Relaxed crystal structures

Hg2AuGaTe4 (I-42m), relaxed in r2SCAN+rVV10:
{"group": "I-42m", "cell": {"a": 6.352, "c": 12.712}, "sites": [["Au", "2a", 0, 0, 0], ["Hg", "4d", 0, 0.5, 0.25], ["Ga", "2b", 0, 0, 0.5], ["Te", "8i", 0.2442, 0.2442, 0.384]]}

Hg2AuInTe4 (I-42m), relaxed in r2SCAN+rVV10:
{"group": "I-42m", "cell": {"a": 6.46, "c": 12.942}, "sites": [["Au", "2a", 0, 0, 0], ["Hg", "4d", 0, 0.5, 0.25], ["In", "2b", 0, 0, 0.5], ["Te", "8i", 0.2561, 0.2561, 0.3788]]}

TlAgHg2Te4 (I-42m), relaxed in r2SCAN+rVV10:
{"group": "I-42m", "cell": {"a": 6.516, "c": 13.053}, "sites": [["Ag", "2a", 0, 0, 0], ["Hg", "4d", 0, 0.5, 0.25], ["Tl", "2b", 0, 0, 0.5], ["Te", "8i", 0.2577, 0.2577, 0.3755]]}

AgHg6AlTe8 (P-42m), relaxed in r2SCAN+rVV10:
{"group": "P-42m", "cell": {"a": 6.475, "c": 12.816}, "sites": [["Ag", "1a", 0, 0, 0], ["Al", "1d", 0.5, 0.5, 0], ["Hg", "4m", 0, 0.5, 0.2427], ["Hg", "1c", 0, 0, 0.5], ["Hg", "1b", 0.5, 0.5, 0.5], ["Te", "4n", 0.2589, 0.2589, 0.1128], ["Te", "4n", 0.2485, 0.2485, 0.6287]]}

MgHg7Te8 (R3m), relaxed in r2SCAN+rVV10:
{"group": "R3m", "cell": {"a": 4.611, "c": 90.137}, "sites": [["Mg", "3a", 0, 0, 0], ["Hg", "3a", 0, 0, 0.1246], ["Hg", "3a", 0, 0, 0.2501], ["Hg", "3a", 0, 0, 0.3742], ["Hg", "3a", 0, 0, 0.4997], ["Hg", "3a", 0, 0, 0.6251], ["Hg", "3a", 0, 0, 0.7494], ["Hg", "3a", 0, 0, 0.8749], ["Te", "3a", 0, 0, 0.0932], ["Te", "3a", 0, 0, 0.2187], ["Te", "3a", 0, 0, 0.3426], ["Te", "3a", 0, 0, 0.4684], ["Te", "3a", 0, 0, 0.5938], ["Te", "3a", 0, 0, 0.718], ["Te", "3a", 0, 0, 0.8436], ["Te", "3a", 0, 0, 0.969]]}

MgHg7Te8 (P-4m2), relaxed in r2SCAN+rVV10:
{"group": "P-4m2", "cell": {"a": 4.611, "c": 26.016}, "sites": [["Mg", "1a", 0, 0, 0], ["Hg", "2f", 0.5, 0.5, 0.1233], ["Hg", "2e", 0, 0, 0.2488], ["Hg", "2f", 0.5, 0.5, 0.3744], ["Hg", "1d", 0, 0, 0.5], ["Te", "2g", 0, 0.5, 0.06], ["Te", "2g", 0, 0.5, 0.8139], ["Te", "2g", 0, 0.5, 0.3116], ["Te", "2g", 0, 0.5, 0.5628]]}
